Relaxed structures: P-4m2 AlInAs2(100) [zincblende (110)] on P63/mmc BN(0001)

3 cells of AlInAs2(100) on 14 of BN(0001), with [010] along [1-100]; the film is strained by +4.7% and −1.0% in the plane and −0.6% along its normal. The learned potential PET-MAD placed the film on the substrate, for up to three pairs of terminations. DFT then relaxed up to 6 Å on each side of the interface, with the rest of the substrate held and the rest of the film rigid, and the same atoms of each slab alone.

The strained slab of P-4m2 AlInAs2(100) [zincblende (110)] alone (18 Al, 36 As and 18 In atoms), relaxed in r2SCAN+rVV10:
72
Lattice="0 4.3341 0 -17.516 0 0 0 0 38.4" pbc="T T F"
As -13.06 2.233 7.675
As -7.221 2.232 7.674
As -1.382 2.233 7.673
In -11.742 0.068 8.299
In -5.903 0.067 8.298
In -0.064 0.068 8.297
Al -14.227 2.233 9.835
Al -8.387 2.235 9.835
Al -2.548 2.233 9.834
As -15.515 0.066 9.88
As -9.677 0.068 9.88
As -3.837 0.067 9.879
As -12.874 2.238 11.941
As -7.036 2.238 11.941
As -1.197 2.238 11.941
In -17.159 0.07 11.972
In -11.321 0.07 11.973
In -5.482 0.07 11.972
As -15.515 0.066 14.005
As -9.676 0.066 14.005
As -3.837 0.066 14.005
Al -14.222 2.236 14.007
Al -8.383 2.236 14.007
Al -2.545 2.236 14.007
In -17.147 0.071 16.063
In -11.308 0.071 16.063
In -5.47 0.071 16.063
As -12.848 2.242 16.065
As -7.009 2.242 16.065
As -1.17 2.242 16.065
As -15.515 0.066 18.12
As -9.676 0.066 18.12
As -3.837 0.066 18.12
Al -14.222 2.236 18.122
Al -8.383 2.236 18.122
Al -2.545 2.236 18.122
In -17.147 0.071 20.178
In -11.308 0.071 20.178
In -5.47 0.071 20.178
As -12.848 2.242 20.18
As -7.009 2.242 20.18
As -1.17 2.242 20.18
As -15.515 0.066 22.235
As -9.676 0.066 22.235
As -3.837 0.066 22.235
Al -14.222 2.236 22.237
Al -8.383 2.236 22.237
Al -2.545 2.236 22.237
In -17.147 0.071 24.293
In -11.308 0.071 24.293
In -5.47 0.071 24.293
As -12.848 2.242 24.294
As -7.009 2.242 24.294
As -1.17 2.242 24.294
Al -14.236 2.245 26.327
Al -8.397 2.245 26.327
Al -2.558 2.245 26.327
As -15.536 0.077 26.374
As -9.698 0.077 26.374
As -3.859 0.077 26.374
As -12.821 2.24 28.364
As -6.982 2.24 28.364
As -1.144 2.24 28.364
In -17.12 0.073 28.513
In -11.281 0.073 28.513
In -5.443 0.073 28.513
Al -14.606 2.249 30.021
Al -8.768 2.249 30.021
Al -2.929 2.249 30.021
As -15.652 0.076 30.727
As -9.813 0.076 30.727
As -3.974 0.076 30.727

The interface (18 Al, 36 As, 84 B, 18 In and 84 N atoms), relaxed in r2SCAN+rVV10:
240
Lattice="0 4.3341 0 -17.516 0 0 0 0 57.6" pbc="T T F"
N -16.248 0.723 7.241
N -13.746 0.723 7.241
N -11.244 0.723 7.241
N -8.742 0.723 7.241
N -6.239 0.723 7.241
N -3.737 0.723 7.241
N -1.235 0.723 7.241
B -17.499 1.445 7.241
B -14.997 1.445 7.241
B -12.495 1.445 7.241
B -9.992 1.445 7.241
B -7.49 1.445 7.241
B -4.988 1.445 7.241
B -2.486 1.445 7.241
N -17.5 2.89 7.241
N -14.997 2.89 7.241
N -12.495 2.89 7.241
N -9.993 2.89 7.241
N -7.49 2.89 7.241
N -4.988 2.89 7.241
N -2.486 2.89 7.241
B -16.248 3.612 7.241
B -13.746 3.612 7.241
B -11.244 3.612 7.241
B -8.741 3.612 7.241
B -6.239 3.612 7.241
B -3.737 3.612 7.241
B -1.234 3.612 7.241
B -16.274 0.713 10.564
B -13.772 0.713 10.564
B -11.27 0.713 10.564
B -8.768 0.713 10.564
B -6.265 0.713 10.564
B -3.763 0.713 10.564
B -1.261 0.713 10.564
N -15.023 1.436 10.564
N -12.521 1.436 10.564
N -10.019 1.436 10.564
N -7.517 1.436 10.564
N -5.014 1.436 10.564
N -2.512 1.436 10.564
N -0.01 1.436 10.564
B -15.023 2.88 10.564
B -12.521 2.88 10.564
B -10.019 2.88 10.564
B -7.516 2.88 10.564
B -5.014 2.88 10.564
B -2.512 2.88 10.564
B -0.01 2.88 10.564
N -16.275 3.603 10.564
N -13.772 3.603 10.564
N -11.27 3.603 10.564
N -8.768 3.603 10.564
N -6.266 3.603 10.564
N -3.763 3.603 10.564
N -1.261 3.603 10.564
N -16.265 0.722 13.933
N -13.763 0.722 13.933
N -11.26 0.722 13.933
N -8.758 0.722 13.933
N -6.256 0.722 13.933
N -3.753 0.722 13.933
N -1.251 0.722 13.933
B -15.014 1.445 13.933
B -12.511 1.445 13.933
B -10.009 1.445 13.933
B -7.507 1.445 13.933
B -5.005 1.445 13.933
B -2.502 1.445 13.933
B 0 1.445 13.933
N -15.014 2.889 13.933
N -12.511 2.889 13.933
N -10.009 2.889 13.933
N -7.507 2.889 13.933
N -5.005 2.889 13.933
N -2.502 2.889 13.933
N 0 2.889 13.933
B -16.265 3.612 13.933
B -13.763 3.612 13.933
B -11.26 3.612 13.933
B -8.758 3.612 13.933
B -6.256 3.612 13.933
B -3.753 3.612 13.933
B -1.251 3.612 13.933
B -16.265 0.722 17.168
B -13.763 0.722 17.168
B -11.26 0.722 17.168
B -8.758 0.722 17.168
B -6.256 0.722 17.168
B -3.753 0.722 17.168
B -1.251 0.722 17.168
N -15.014 1.445 17.168
N -12.511 1.445 17.168
N -10.009 1.445 17.168
N -7.507 1.445 17.168
N -5.005 1.445 17.168
N -2.502 1.445 17.168
N 0 1.445 17.168
B -15.014 2.889 17.168
B -12.511 2.889 17.168
B -10.009 2.889 17.168
B -7.507 2.889 17.168
B -5.005 2.889 17.168
B -2.502 2.889 17.168
B 0 2.889 17.168
N -16.265 3.612 17.168
N -13.763 3.612 17.168
N -11.26 3.612 17.168
N -8.758 3.612 17.168
N -6.256 3.612 17.168
N -3.753 3.612 17.168
N -1.251 3.612 17.168
N -16.267 0.714 20.52
N -13.766 0.714 20.514
N -11.263 0.714 20.506
N -8.759 0.713 20.506
N -6.259 0.713 20.509
N -3.756 0.715 20.517
N -1.252 0.715 20.521
B -15.017 1.437 20.516
B -12.514 1.436 20.509
B -10.011 1.435 20.505
B -7.509 1.437 20.506
B -5.008 1.436 20.512
B -2.504 1.436 20.518
B -0.002 1.437 20.52
N -15.017 2.882 20.518
N -12.514 2.88 20.509
N -10.012 2.88 20.506
N -7.509 2.882 20.506
N -5.006 2.881 20.513
N -2.506 2.881 20.52
N -0.004 2.881 20.521
B -16.269 3.604 20.52
B -13.765 3.603 20.514
B -11.263 3.604 20.507
B -8.761 3.602 20.505
B -6.258 3.603 20.509
B -3.756 3.604 20.516
B -1.255 3.604 20.521
B -11.289 0.703 23.829
B -8.783 0.704 23.843
B -6.283 0.701 23.835
N -12.539 1.426 23.844
N -10.036 1.426 23.844
N -7.532 1.426 23.845
N -5.032 1.425 23.847
B -12.536 2.87 23.836
B -10.034 2.872 23.827
B -7.53 2.87 23.833
B -5.031 2.87 23.838
N -16.289 3.592 23.846
N -11.285 3.592 23.801
N -8.781 3.593 23.847
N -6.281 3.591 23.809
B -16.293 0.702 23.862
B -13.787 0.702 23.863
B -3.781 0.703 23.865
B -1.278 0.704 23.878
N -15.04 1.426 23.882
N -2.53 1.427 23.892
N -0.027 1.427 23.866
B -15.038 2.872 23.86
B -2.525 2.872 23.873
B -0.026 2.872 23.861
N -13.787 3.593 23.863
N -3.777 3.592 23.863
N -1.276 3.594 23.866
As -17.076 4.109 27.263
As -11.247 4.12 27.278
As -5.381 4.121 27.271
Al -16.03 1.942 27.985
Al -10.198 1.953 27.996
Al -4.338 1.955 27.993
In -12.694 4.116 29.504
In -6.846 4.119 29.49
In -1.005 4.118 29.494
As -14.237 1.948 29.643
As -8.391 1.952 29.642
As -2.547 1.952 29.65
As -16.949 4.12 31.642
As -11.108 4.12 31.642
As -5.274 4.12 31.64
Al -15.639 1.953 31.698
Al -9.798 1.954 31.695
Al -3.961 1.953 31.696
As -14.251 1.958 33.733
As -8.412 1.958 33.733
As -2.574 1.958 33.733
In -12.712 4.121 33.732
In -6.873 4.121 33.732
In -1.034 4.121 33.732
Al -15.626 1.952 35.791
Al -9.787 1.952 35.791
Al -3.948 1.952 35.791
As -16.918 4.116 35.789
As -11.079 4.116 35.789
As -5.241 4.116 35.789
As -14.251 1.958 37.848
As -8.412 1.958 37.848
As -2.574 1.958 37.848
In -12.712 4.121 37.847
In -6.873 4.121 37.847
In -1.034 4.121 37.847
Al -15.626 1.952 39.906
Al -9.787 1.952 39.906
Al -3.948 1.952 39.906
As -16.918 4.116 39.904
As -11.079 4.116 39.904
As -5.241 4.116 39.904
As -14.251 1.958 41.963
As -8.412 1.958 41.963
As -2.574 1.958 41.963
In -12.712 4.121 41.962
In -6.873 4.121 41.962
In -1.034 4.121 41.962
Al -15.626 1.952 44.021
Al -9.787 1.952 44.021
Al -3.948 1.952 44.021
As -16.918 4.116 44.019
As -11.079 4.116 44.019
As -5.241 4.116 44.019
As -14.277 1.953 46.088
As -8.438 1.953 46.088
As -2.599 1.953 46.088
In -12.724 4.12 46.053
In -6.885 4.12 46.053
In -1.047 4.12 46.053
As -16.916 4.117 48.145
As -11.077 4.117 48.145
As -5.238 4.117 48.145
Al -15.629 1.95 48.191
Al -9.79 1.95 48.191
Al -3.951 1.95 48.191
In -13.145 4.117 49.727
In -7.306 4.117 49.727
In -1.468 4.117 49.727
As -14.462 1.948 50.351
As -8.624 1.948 50.351
As -2.785 1.948 50.351

The strained slab of P-4m2 AlInAs2(100) [zincblende (110)] alone (18 Al, 36 As and 18 In atoms), relaxed in r2SCAN+rVV10:
72
Lattice="0 4.3341 0 -17.516 0 0 0 0 38.4" pbc="T T F"
As -17.078 4.12 7.647
As -11.24 4.12 7.647
As -5.401 4.12 7.646
Al -16.043 1.952 8.385
Al -10.204 1.952 8.385
Al -4.366 1.952 8.385
In -12.698 4.119 9.869
In -6.859 4.119 9.869
In -1.02 4.119 9.869
As -14.239 1.952 10.028
As -8.4 1.952 10.028
As -2.561 1.952 10.028
As -16.958 4.119 12.015
As -11.12 4.119 12.015
As -5.281 4.119 12.015
Al -15.648 1.952 12.073
Al -9.81 1.952 12.073
Al -3.971 1.952 12.073
As -14.264 1.952 14.107
As -8.426 1.952 14.107
As -2.587 1.952 14.107
In -12.725 4.115 14.106
In -6.886 4.115 14.106
In -1.048 4.115 14.106
Al -15.639 1.946 16.165
Al -9.8 1.946 16.165
Al -3.961 1.946 16.165
As -16.931 4.11 16.163
As -11.093 4.11 16.163
As -5.254 4.11 16.163
As -14.264 1.952 18.222
As -8.426 1.952 18.222
As -2.587 1.952 18.222
In -12.725 4.115 18.221
In -6.886 4.115 18.221
In -1.048 4.115 18.221
Al -15.639 1.946 20.28
Al -9.8 1.946 20.28
Al -3.961 1.946 20.28
As -16.931 4.11 20.278
As -11.093 4.11 20.278
As -5.254 4.11 20.278
As -14.264 1.952 22.337
As -8.426 1.952 22.337
As -2.587 1.952 22.337
In -12.725 4.115 22.336
In -6.886 4.115 22.336
In -1.048 4.115 22.336
Al -15.639 1.946 24.395
Al -9.8 1.946 24.395
Al -3.961 1.946 24.395
As -16.931 4.11 24.393
As -11.093 4.11 24.393
As -5.254 4.11 24.393
In -12.737 4.114 26.427
In -6.899 4.114 26.427
In -1.06 4.114 26.427
As -14.29 1.947 26.462
As -8.451 1.947 26.462
As -2.613 1.947 26.462
As -16.929 4.111 28.518
As -11.09 4.111 28.518
As -5.252 4.111 28.518
Al -15.642 1.944 28.565
Al -9.803 1.944 28.565
Al -3.965 1.944 28.565
In -13.158 4.111 30.101
In -7.32 4.111 30.101
In -1.481 4.111 30.101
As -14.476 1.942 30.726
As -8.637 1.942 30.726
As -2.798 1.942 30.726
